Relaxed structures from a DFT study of Ru on W's site at the 1/2⟨111⟩ 71° mixed dislocation in W (Im-3m)

They can include metastable forms and reference structures, such as a clean host or a free molecule. Learned potentials proposed many of the starting structures, and made any amorphous part.

The defect in the dipole's cell (RuW608), relaxed in PBEsol with the first 426 atoms held:
609
Lattice="37.532 0 -0.4553 1.2473 31.2353 0.4388 0 0 8.1959" pbc="T T T"
W 36.922 8.81 -0.157
W 33.022 10.916 -0.154
W 36.726 13.341 -0.213
W 25.342 1.913 -0.13
W 33.29 2.059 -0.055
W 29.279 4.149 -0.1
W 21.42 4.219 -0.142
W 37.208 4.397 -0.07
W 25.363 6.362 -0.116
W 33.159 6.452 -0.11
W 17.566 6.561 -0.118
W 29.231 8.595 -0.12
W 21.526 8.669 -0.101
W 25.385 10.83 -0.106
W 17.797 11.057 -0.054
W 29.192 13.066 -0.135
W 21.614 13.177 -0.065
W 37.399 0.061 0.01
W 13.908 8.953 -0.039
W 6.756 9.249 0.12
W 10.371 11.446 0.058
W 2.994 11.273 0.212
W 26.29 24.372 0.174
W 22.369 26.709 0.159
W 22.564 31.059 0.244
W 3.523 6.744 0.343
W 26.559 28.706 0.284
W 30.724 26.583 0.443
W 30.574 30.956 0.372
W 3.838 2.419 0.469
W 34.691 28.949 0.456
W 7.907 4.784 0.565
W 35.304 20.107 0.642
W 34.958 24.601 0.555
W 20.04 2.066 0.737
W 11.978 2.424 0.666
W 35.546 11.012 0.735
W 35.432 15.554 0.689
W 31.661 17.626 0.715
W 31.445 22.164 0.694
W 27.98 1.911 0.811
W 24.043 4.155 0.781
W 31.907 4.207 0.823
W 16.131 4.413 0.751
W 27.957 6.356 0.797
W 20.171 6.474 0.792
W 35.771 6.537 0.798
W 12.288 6.76 0.789
W 24.091 8.611 0.802
W 31.803 8.641 0.783
W 16.423 8.842 0.838
W 27.934 10.818 0.79
W 20.313 10.959 0.836
W 24.13 13.098 0.822
W 31.718 13.124 0.751
W 27.919 15.289 0.785
W 24.166 17.601 0.849
W 27.91 19.725 0.782
W 35.968 2.169 0.872
W 12.826 11.303 0.92
W 20.399 15.504 0.876
W 24.369 22.143 0.865
W 9.076 9.259 1.008
W 1.271 26.945 0.972
W 5.451 11.428 1.072
W 1.678 13.475 1.123
W 1.591 18.018 1.079
W 25.101 26.576 1.12
W 21.138 28.942 1.104
W 1.912 8.925 1.174
W 25.244 30.956 1.188
W 2.36 4.516 1.311
W 6.277 6.861 1.318
W 29.261 28.708 1.277
W 33.258 31.059 1.315
W 2.561 0.18 1.399
W 6.558 2.53 1.437
W 29.542 24.377 1.395
W 33.459 26.722 1.402
W 37.383 29.07 1.386
W 37.806 20.226 1.523
W 33.908 22.313 1.539
W 37.581 24.701 1.46
W 14.682 2.297 1.61
W 10.719 4.663 1.593
W 34.229 13.221 1.635
W 37.92 15.684 1.569
W 34.142 17.763 1.59
W 30.37 19.81 1.641
W 22.698 1.971 1.667
W 30.627 1.967 1.747
W 26.66 4.128 1.707
W 18.784 4.309 1.671
W 34.549 4.293 1.742
W 22.768 6.404 1.702
W 30.556 6.389 1.712
W 14.949 6.658 1.708
W 26.66 8.584 1.707
W 18.968 8.748 1.732
W 34.368 8.715 1.682
W 30.483 10.849 1.685
W 22.843 10.88 1.731
W 26.659 13.057 1.709
W 30.436 15.331 1.663
W 26.661 17.521 1.716
W 26.745 21.979 1.705
W 11.452 9.096 1.848
W 15.3 11.17 1.795
W 19.111 13.28 1.779
W 22.894 15.396 1.759
W 22.994 19.936 1.793
W 7.911 11.514 1.931
W 23.532 24.479 1.924
W 4.376 9.074 2.019
W 4.16 13.613 1.998
W 23.842 28.814 2.048
W 19.877 31.177 2.043
W 0.517 11.131 2.072
W 27.912 26.455 2.149
W 27.909 30.916 2.146
W 0.861 6.637 2.158
W 31.981 28.82 2.245
W 35.952 31.177 2.249
W 1.129 2.289 2.257
W 5.096 4.655 2.27
W 36.144 26.841 2.329
W 9.261 2.533 2.429
W 36.43 22.428 2.415
W 32.297 24.494 2.371
W 17.369 2.176 2.541
W 9.531 6.867 2.54
W 36.726 13.341 2.519
W 32.94 15.429 2.542
W 36.627 17.897 2.471
W 32.826 19.965 2.501
W 25.342 1.913 2.602
W 29.279 4.149 2.632
W 21.42 4.219 2.59
W 13.451 4.529 2.555
W 25.363 6.362 2.616
W 33.159 6.452 2.622
W 17.566 6.561 2.614
W 29.231 8.595 2.612
W 21.526 8.669 2.631
W 36.922 8.81 2.575
W 25.385 10.83 2.626
W 33.022 10.916 2.578
W 29.192 13.066 2.597
W 25.4 15.314 2.639
W 29.167 17.53 2.582
W 29.065 21.989 2.593
W 37.399 0.061 2.742
W 33.29 2.059 2.677
W 37.208 4.397 2.662
W 13.908 8.953 2.693
W 17.797 11.057 2.678
W 21.614 13.177 2.667
W 21.683 17.723 2.705
W 25.449 19.793 2.655
W 10.371 11.446 2.79
W 2.529 29.18 2.769
W 6.756 9.249 2.852
W 2.994 11.273 2.944
W 2.88 15.809 2.904
W 26.289 24.372 2.905
W 22.369 26.709 2.891
W 26.559 28.706 3.016
W 22.564 31.059 2.976
W 3.523 6.744 3.075
W 30.574 30.956 3.104
W 3.838 2.419 3.201
W 30.724 26.583 3.175
W 34.69 28.949 3.188
W 7.907 4.784 3.297
W 34.958 24.601 3.287
W 11.978 2.424 3.398
W 35.432 15.554 3.421
W 31.661 17.626 3.447
W 35.304 20.107 3.374
W 31.445 22.164 3.426
W 27.98 1.911 3.543
W 20.04 2.066 3.469
W 24.043 4.155 3.513
W 16.131 4.413 3.483
W 27.957 6.356 3.529
W 20.171 6.474 3.524
W 35.771 6.537 3.53
W 12.288 6.76 3.521
W 24.091 8.611 3.534
W 31.803 8.641 3.515
W 27.934 10.818 3.522
W 35.546 11.012 3.467
W 31.718 13.124 3.483
W 27.919 15.289 3.517
W 27.909 19.725 3.514
W 35.968 2.169 3.604
W 31.907 4.207 3.555
W 16.423 8.842 3.57
W 20.313 10.959 3.568
W 24.13 13.098 3.554
W 20.399 15.504 3.608
W 24.166 17.601 3.581
W 24.369 22.143 3.597
W 9.076 9.259 3.741
W 12.826 11.303 3.652
W 1.271 26.945 3.704
W 5.451 11.428 3.804
W 1.591 18.018 3.811
W 21.138 28.942 3.835
W 1.912 8.925 3.906
W 1.678 13.475 3.855
W 25.101 26.576 3.852
W 25.244 30.956 3.92
W 2.36 4.516 4.043
W 6.277 6.861 4.05
W 29.261 28.708 4.009
W 33.258 31.059 4.047
W 2.561 0.18 4.131
W 29.542 24.378 4.127
W 33.459 26.722 4.134
W 37.383 29.07 4.118
W 6.558 2.53 4.169
W 37.581 24.701 4.192
W 14.682 2.297 4.342
W 10.719 4.663 4.325
W 37.92 15.684 4.301
W 34.142 17.763 4.322
W 37.806 20.226 4.255
W 33.908 22.313 4.271
W 22.698 1.971 4.399
W 26.66 4.128 4.439
W 18.784 4.309 4.403
W 22.768 6.404 4.434
W 30.556 6.389 4.444
W 14.949 6.658 4.44
W 26.66 8.584 4.439
W 34.368 8.715 4.414
W 30.483 10.849 4.417
W 26.659 13.057 4.441
W 34.229 13.221 4.367
W 30.436 15.331 4.395
W 26.661 17.521 4.448
W 30.37 19.81 4.373
W 26.745 21.979 4.436
W 30.627 1.967 4.479
W 34.549 4.293 4.474
W 18.968 8.748 4.464
W 22.843 10.88 4.463
W 15.3 11.17 4.526
W 19.111 13.28 4.511
W 22.894 15.396 4.491
W 22.995 19.936 4.525
W 11.452 9.096 4.58
W 7.911 11.514 4.663
W 4.16 13.613 4.73
W 23.532 24.479 4.656
W 4.376 9.074 4.751
W 0.517 11.131 4.804
W 23.842 28.814 4.78
W 19.877 31.177 4.775
W 0.861 6.637 4.89
W 27.912 26.455 4.881
W 27.908 30.916 4.878
W 1.129 2.289 4.989
W 5.096 4.655 5.002
W 31.981 28.82 4.977
W 35.952 31.177 4.981
W 36.43 22.428 5.147
W 32.297 24.494 5.102
W 36.144 26.841 5.061
W 9.261 2.533 5.161
W 36.627 17.897 5.203
W 32.826 19.965 5.233
W 25.342 1.913 5.334
W 17.369 2.176 5.273
W 21.42 4.219 5.322
W 13.451 4.529 5.287
W 25.363 6.362 5.348
W 17.566 6.561 5.346
W 9.53 6.866 5.272
W 29.231 8.595 5.344
W 36.922 8.81 5.307
W 33.022 10.916 5.31
W 29.192 13.066 5.329
W 36.726 13.341 5.251
W 32.94 15.429 5.274
W 29.167 17.53 5.314
W 29.065 21.989 5.325
W 33.29 2.059 5.409
W 29.279 4.149 5.364
W 37.207 4.397 5.394
W 33.159 6.452 5.354
W 21.526 8.669 5.363
W 13.908 8.953 5.425
W 25.385 10.83 5.358
W 17.797 11.057 5.41
W 21.614 13.177 5.399
W 25.4 15.314 5.371
W 21.683 17.723 5.437
W 25.449 19.793 5.387
W 37.399 0.061 5.474
W 10.371 11.446 5.522
W 2.529 29.18 5.501
W 6.756 9.249 5.584
W 2.88 15.809 5.636
W 26.29 24.372 5.637
W 22.369 26.709 5.623
W 2.994 11.273 5.676
W 26.559 28.706 5.748
W 22.564 31.059 5.708
W 3.523 6.744 5.807
W 30.574 30.956 5.836
W 3.838 2.419 5.933
W 30.724 26.583 5.907
W 34.69 28.949 5.92
W 7.907 4.784 6.029
W 34.958 24.601 6.019
W 11.978 2.424 6.13
W 35.304 20.107 6.106
W 20.04 2.066 6.201
W 24.043 4.155 6.245
W 16.131 4.413 6.215
W 31.803 8.641 6.246
W 35.546 11.012 6.199
W 31.718 13.124 6.215
W 27.919 15.289 6.249
W 35.432 15.554 6.153
W 31.661 17.626 6.179
W 27.909 19.725 6.246
W 31.445 22.164 6.158
W 27.98 1.911 6.275
W 35.968 2.169 6.336
W 31.907 4.207 6.287
W 27.957 6.356 6.261
W 20.171 6.474 6.256
W 35.771 6.537 6.262
W 12.288 6.76 6.253
W 24.091 8.611 6.266
W 16.423 8.842 6.302
W 27.934 10.818 6.254
W 20.313 10.959 6.3
W 24.13 13.098 6.286
W 20.399 15.504 6.34
W 24.166 17.601 6.313
W 24.369 22.143 6.329
W 12.826 11.303 6.384
W 1.271 26.945 6.436
W 9.076 9.26 6.472
W 5.451 11.428 6.536
W 1.591 18.018 6.543
W 1.912 8.925 6.638
W 1.678 13.475 6.587
W 25.101 26.576 6.584
W 21.138 28.942 6.567
W 29.261 28.708 6.741
W 25.244 30.956 6.652
W 2.36 4.516 6.775
W 6.277 6.861 6.782
W 33.258 31.059 6.779
W 2.561 0.18 6.863
W 6.558 2.53 6.901
W 29.542 24.377 6.859
W 37.581 24.701 6.924
W 33.459 26.722 6.866
W 37.383 29.07 6.85
W 37.92 15.684 7.033
W 37.806 20.226 6.987
W 33.908 22.313 7.003
W 22.698 1.971 7.132
W 14.682 2.297 7.074
W 18.784 4.309 7.135
W 10.719 4.663 7.057
W 34.368 8.715 7.146
W 30.483 10.849 7.149
W 34.229 13.221 7.099
W 30.436 15.331 7.127
W 34.142 17.763 7.054
W 30.37 19.81 7.105
W 30.627 1.967 7.211
W 26.66 4.128 7.171
W 34.549 4.293 7.206
W 22.768 6.404 7.166
W 30.556 6.389 7.176
W 14.949 6.658 7.172
W 26.66 8.584 7.171
W 18.968 8.748 7.196
W 22.843 10.88 7.195
W 26.659 13.057 7.173
W 19.111 13.28 7.243
W 22.894 15.396 7.223
W 26.661 17.521 7.18
W 26.745 21.979 7.169
W 11.452 9.096 7.312
W 15.3 11.17 7.259
W 22.995 19.936 7.257
W 7.911 11.514 7.395
W 23.532 24.479 7.388
W 4.376 9.074 7.483
W 0.517 11.131 7.536
W 4.16 13.613 7.462
W 23.842 28.814 7.512
W 19.877 31.177 7.507
W 0.861 6.637 7.622
W 27.912 26.455 7.613
W 27.909 30.916 7.61
W 1.129 2.289 7.721
W 5.096 4.655 7.734
W 31.981 28.82 7.709
W 35.952 31.177 7.713
W 32.297 24.494 7.835
W 36.144 26.841 7.793
W 9.261 2.532 7.893
W 36.627 17.897 7.935
W 36.43 22.428 7.879
W 17.369 2.176 8.005
W 13.451 4.529 8.019
W 9.531 6.866 8.004
W 32.94 15.429 8.006
W 29.167 17.53 8.046
W 32.826 19.965 7.965
W 25.4 15.314 8.103
W 25.449 19.793 8.119
W 29.065 21.989 8.057
W 21.683 17.723 8.169
W 2.529 29.18 8.234
W 2.88 15.809 8.368
W 6.654 13.71 0.132
W 7.911 0.322 0.569
W 15.943 0.061 0.672
W 16.619 13.394 0.893
W 16.707 17.961 0.935
W 20.52 20.069 0.92
W 9.16 13.718 0.997
W 12.926 15.846 0.955
W 9.161 18.181 1.006
W 5.341 20.392 1.029
W 12.968 20.379 0.97
W 1.453 22.524 1.033
W 16.853 22.491 0.984
W 9.183 22.654 0.992
W 20.872 24.58 1.006
W 5.267 24.85 1.002
W 13.041 24.817 0.997
W 17.035 26.928 1.043
W 9.159 27.112 1.009
W 5.194 29.272 0.968
W 13.121 29.265 1.047
W 5.385 15.908 1.052
W 10.575 0.281 1.526
W 15.42 15.736 1.838
W 19.2 17.847 1.821
W 11.654 13.64 1.864
W 7.904 15.954 1.93
W 11.691 18.145 1.891
W 15.504 20.281 1.878
W 7.89 20.423 1.924
W 19.394 22.396 1.876
W 4.019 22.598 1.931
W 11.73 22.628 1.92
W 15.646 24.764 1.922
W 7.866 24.881 1.917
W 3.914 27.032 1.891
W 11.778 27.08 1.933
W 7.842 29.324 1.904
W 4.104 18.115 1.963
W 19.688 26.826 1.963
W 15.78 29.172 1.978
W 5.246 0.281 2.342
W 13.255 0.179 2.469
W 14.136 13.517 2.74
W 17.909 15.621 2.723
W 10.421 15.927 2.808
W 14.203 18.07 2.776
W 6.63 18.175 2.85
W 18.022 20.183 2.769
W 10.438 20.413 2.817
W 21.911 22.286 2.753
W 6.598 22.645 2.831
W 14.29 22.57 2.813
W 18.254 24.677 2.832
W 2.663 24.786 2.824
W 10.459 24.874 2.828
W 6.542 27.09 2.815
W 10.479 29.325 2.845
W 6.654 13.71 2.864
W 2.8 20.323 2.869
W 14.396 27.012 2.851
W 18.45 29.061 2.905
W 7.912 0.321 3.3
W 15.942 0.061 3.404
W 16.619 13.394 3.624
W 9.16 13.72 3.728
W 12.926 15.844 3.686
W 16.709 17.96 3.666
W 9.166 18.19 3.741
W 20.519 20.069 3.651
W 12.975 20.362 3.718
W 16.843 22.491 3.718
W 9.165 22.655 3.742
W 20.869 24.58 3.738
W 5.265 24.85 3.734
W 13.05 24.831 3.748
W 9.165 27.103 3.744
W 5.195 29.271 3.7
W 5.386 15.909 3.783
W 5.339 20.391 3.761
W 1.454 22.524 3.764
W 17.036 26.929 3.775
W 13.122 29.266 3.779
W 10.576 0.281 4.258
W 11.655 13.64 4.596
W 15.42 15.738 4.57
W 19.2 17.847 4.554
W 11.691 18.145 4.625
W 15.504 20.282 4.611
W 19.397 22.396 4.608
W 11.73 22.629 4.637
W 7.867 24.882 4.649
W 3.914 27.032 4.623
W 7.84 29.327 4.636
W 7.903 15.952 4.661
W 4.104 18.116 4.695
W 7.89 20.423 4.656
W 4.022 22.598 4.663
W 15.647 24.763 4.655
W 19.688 26.826 4.695
W 11.776 27.081 4.665
W 15.778 29.17 4.709
W 5.246 0.282 5.074
W 13.256 0.18 5.201
W 14.137 13.515 5.472
W 17.91 15.62 5.455
W 10.421 15.928 5.539
W 14.208 18.059 5.51
W 18.021 20.183 5.501
W 21.912 22.286 5.485
W 6.543 27.089 5.547
W 6.654 13.709 5.595
W 6.631 18.176 5.582
W 2.799 20.323 5.6
W 10.445 20.429 5.567
W 6.588 22.644 5.565
W 14.273 22.571 5.562
W 18.252 24.677 5.564
W 2.661 24.786 5.556
W 10.469 24.858 5.578
W 14.402 27.021 5.587
W 18.451 29.063 5.637
W 10.479 29.323 5.576
W 7.912 0.321 6.032
W 15.942 0.061 6.135
W 16.619 13.394 6.356
W 12.926 15.846 6.42
W 16.708 17.961 6.399
W 20.52 20.069 6.383
W 12.982 20.351 6.445
W 16.849 22.491 6.446
W 5.194 29.271 6.432
W 9.16 13.719 6.461
W 5.386 15.909 6.515
W 9.163 18.185 6.469
W 5.34 20.391 6.493
W 1.454 22.524 6.496
W 9.15 22.657 6.468
W 20.87 24.581 6.47
W 13.057 24.845 6.472
W 5.267 24.85 6.467
W 17.035 26.928 6.507
W 9.161 27.109 6.473
W 13.121 29.266 6.511
W 10.575 0.282 6.99
W 11.655 13.639 7.328
W 15.421 15.735 7.302
W 19.2 17.847 7.286
W 15.502 20.283 7.342
W 19.397 22.396 7.34
W 7.902 15.951 7.393
W 4.103 18.115 7.427
W 11.691 18.147 7.356
W 7.893 20.425 7.388
W 4.018 22.598 7.395
Ru 11.729 22.629 7.375
W 15.644 24.762 7.387
W 7.869 24.879 7.381
W 19.689 26.826 7.427
W 3.913 27.032 7.355
W 11.777 27.077 7.397
W 15.78 29.173 7.441
W 7.84 29.327 7.367
W 5.247 0.281 7.806
W 13.255 0.179 7.933
W 14.136 13.516 8.204
W 17.91 15.621 8.187
W 14.205 18.065 8.243
W 18.021 20.183 8.232
W 21.911 22.286 8.217
W 10.421 15.928 8.27
W 6.63 18.176 8.313
W 2.8 20.323 8.332
W 10.431 20.402 8.286
W 6.592 22.644 8.298
W 14.304 22.572 8.283
W 18.252 24.677 8.295
W 2.662 24.787 8.288
W 10.453 24.886 8.299
W 14.4 27.018 8.319
W 6.543 27.089 8.278
W 10.48 29.324 8.308
W 18.451 29.062 8.369
